Relaxed surfaces of RhAgMn2 (P4/mmm)

Miller indices refer to the conventional cell with roughly a = 2.8 Å, c = 7.7 Å. A slab's termination, or an adsorbate's site, needn't be the most stable one. Unless it was free, the lattice is the bulk crystal's, which may come from another functional.

A (001) slab (4 Ag, 8 Mn and 4 Rh atoms), relaxed in RPBE with the first 8 atoms held:
16
Lattice="4.0773 0 0 0 4.0773 0 0 0 27.3125" pbc="T T F"
Mn 2.039 0 6.006
Mn 0 2.039 6.006
Rh 0 0 7.625
Rh 2.039 2.039 7.625
Mn 2.039 0 9.326
Mn 0 2.039 9.326
Ag 0 0 11.379
Ag 2.039 2.039 11.379
Mn 2.039 0 13.433
Mn 0 2.039 13.433
Rh 0 0 15.109
Rh 2.039 2.039 15.109
Mn 2.039 0 16.815
Mn 0 2.039 16.815
Ag 0 0 18.857
Ag 2.039 2.039 18.857

A (001) slab with H added as an adsorbate (16 Ag, 1 H, 32 Mn and 16 Rh atoms), relaxed in RPBE with the first 32 atoms held:
65
Lattice="8.1545 0 0 0 8.1545 0 0 0 27.3125" pbc="T T F"
Ag 0 0 5.944
Ag 4.077 0 5.944
Ag 2.039 2.039 5.944
Ag 6.116 2.039 5.944
Ag 0 4.077 5.944
Ag 4.077 4.077 5.944
Ag 2.039 6.116 5.944
Ag 6.116 6.116 5.944
Mn 2.039 0 7.987
Mn 6.116 0 7.987
Mn 0 2.039 7.987
Mn 4.077 2.039 7.987
Mn 2.039 4.077 7.987
Mn 6.116 4.077 7.987
Mn 0 6.116 7.987
Mn 4.077 6.116 7.987
Rh 0 0 9.692
Rh 4.077 0 9.692
Rh 2.039 2.039 9.692
Rh 6.116 2.039 9.692
Rh 0 4.077 9.692
Rh 4.077 4.077 9.692
Rh 2.039 6.116 9.692
Rh 6.116 6.116 9.692
Mn 2.039 0 11.379
Mn 6.116 0 11.379
Mn 0 2.039 11.379
Mn 4.077 2.039 11.379
Mn 2.039 4.077 11.379
Mn 6.116 4.077 11.379
Mn 0 6.116 11.379
Mn 4.077 6.116 11.379
Ag 4.078 0.001 13.43
Ag 2.042 2.043 13.44
Ag 6.115 2.038 13.43
Ag 0.001 4.078 13.43
Ag 4.078 4.078 13.439
Ag 2.037 6.115 13.43
Ag 6.115 6.115 13.439
Ag 8.151 8.151 13.44
Mn 4.101 2.042 15.502
Mn 8.145 2.048 15.468
Mn 2.042 4.101 15.502
Mn 6.12 4.074 15.494
Mn 4.073 6.12 15.494
Mn 8.151 6.092 15.502
Mn 2.048 8.145 15.468
Mn 6.092 8.151 15.502
Rh 0.005 0.005 17.119
Rh 2.033 2.033 17.119
Rh 4.042 0 17.204
Rh 6.151 2.039 17.204
Rh 0 4.042 17.204
Rh 4.088 4.088 17.2
Rh 6.105 6.105 17.2
Rh 2.039 6.151 17.204
Mn 6.128 0.005 18.777
Mn 4.065 2.034 18.777
Mn 2.034 4.065 18.777
Mn 6.136 4.057 18.831
Mn 0.005 6.129 18.777
Mn 4.057 6.136 18.831
Mn 1.97 0.068 18.922
Mn 0.068 1.97 18.922
H 1.019 1.019 20.127

A (001) slab with N added as an adsorbate (16 Ag, 32 Mn, 1 N and 16 Rh atoms), relaxed in RPBE with the first 32 atoms held:
65
Lattice="8.1545 0 0 0 8.1545 0 0 0 27.3125" pbc="T T F"
Ag 0 0 5.944
Ag 4.077 0 5.944
Ag 2.039 2.039 5.944
Ag 6.116 2.039 5.944
Ag 0 4.077 5.944
Ag 4.077 4.077 5.944
Ag 2.039 6.116 5.944
Ag 6.116 6.116 5.944
Mn 2.039 0 7.987
Mn 6.116 0 7.987
Mn 0 2.039 7.987
Mn 4.077 2.039 7.987
Mn 2.039 4.077 7.987
Mn 6.116 4.077 7.987
Mn 0 6.116 7.987
Mn 4.077 6.116 7.987
Rh 0 0 9.692
Rh 4.077 0 9.692
Rh 2.039 2.039 9.692
Rh 6.116 2.039 9.692
Rh 0 4.077 9.692
Rh 4.077 4.077 9.692
Rh 2.039 6.116 9.692
Rh 6.116 6.116 9.692
Mn 2.039 0 11.379
Mn 6.116 0 11.379
Mn 0 2.039 11.379
Mn 4.077 2.039 11.379
Mn 2.039 4.077 11.379
Mn 6.116 4.077 11.379
Mn 0 6.116 11.379
Mn 4.077 6.116 11.379
Ag 4.077 0 13.419
Ag 2.041 2.041 13.436
Ag 6.114 2.041 13.436
Ag 0 4.077 13.419
Ag 4.077 4.077 13.44
Ag 2.041 6.114 13.436
Ag 6.114 6.114 13.436
Ag 0 0 13.459
Mn 2.082 0 15.485
Mn 6.073 0 15.485
Mn 4.077 2.036 15.501
Mn 0 2.082 15.485
Mn 2.036 4.077 15.501
Mn 6.119 4.077 15.501
Mn 0 6.073 15.485
Mn 4.077 6.119 15.501
Rh 0 0 17.029
Rh 4.077 0 17.246
Rh 2.037 2.037 17.165
Rh 6.118 2.037 17.165
Rh 0 4.077 17.246
Rh 4.077 4.077 17.207
Rh 2.037 6.118 17.165
Rh 6.118 6.118 17.165
Mn 4.077 2.022 18.824
Mn 2.022 4.077 18.824
Mn 6.132 4.077 18.824
Mn 4.077 6.132 18.824
Mn 1.955 0 18.874
Mn 6.2 0 18.874
Mn 0 1.955 18.874
Mn 0 6.2 18.874
N 0 0 19.348

A (001) slab (16 Ag, 32 Mn and 16 Rh atoms), relaxed in RPBE with the first 32 atoms held:
64
Lattice="8.1545 0 0 0 8.1545 0 0 0 27.3125" pbc="T T F"
Ag 0 0 5.944
Ag 4.077 0 5.944
Ag 2.039 2.039 5.944
Ag 6.116 2.039 5.944
Ag 0 4.077 5.944
Ag 4.077 4.077 5.944
Ag 2.039 6.116 5.944
Ag 6.116 6.116 5.944
Mn 2.039 0 7.987
Mn 6.116 0 7.987
Mn 0 2.039 7.987
Mn 4.077 2.039 7.987
Mn 2.039 4.077 7.987
Mn 6.116 4.077 7.987
Mn 0 6.116 7.987
Mn 4.077 6.116 7.987
Rh 0 0 9.692
Rh 4.077 0 9.692
Rh 2.039 2.039 9.692
Rh 6.116 2.039 9.692
Rh 0 4.077 9.692
Rh 4.077 4.077 9.692
Rh 2.039 6.116 9.692
Rh 6.116 6.116 9.692
Mn 2.039 0 11.379
Mn 6.116 0 11.379
Mn 0 2.039 11.379
Mn 4.077 2.039 11.379
Mn 2.039 4.077 11.379
Mn 6.116 4.077 11.379
Mn 0 6.116 11.379
Mn 4.077 6.116 11.379
Ag 0 0 13.439
Ag 4.077 0 13.436
Ag 2.038 2.038 13.437
Ag 6.116 2.038 13.437
Ag 0 4.077 13.436
Ag 4.077 4.077 13.439
Ag 2.038 6.116 13.437
Ag 6.116 6.116 13.437
Mn 2.038 0 15.494
Mn 6.117 0 15.494
Mn 0 2.038 15.494
Mn 4.077 2.037 15.494
Mn 2.037 4.077 15.494
Mn 6.118 4.077 15.494
Mn 0 6.117 15.494
Mn 4.077 6.118 15.494
Rh 0 0 17.199
Rh 4.077 0 17.198
Rh 2.035 2.035 17.197
Rh 6.119 2.035 17.197
Rh 0 4.077 17.198
Rh 4.077 4.077 17.193
Rh 2.035 6.119 17.197
Rh 6.119 6.119 17.197
Mn 2.039 0 18.823
Mn 6.115 0 18.823
Mn 0 2.039 18.823
Mn 4.077 2.039 18.815
Mn 2.039 4.077 18.815
Mn 6.116 4.077 18.815
Mn 0 6.115 18.823
Mn 4.077 6.116 18.815
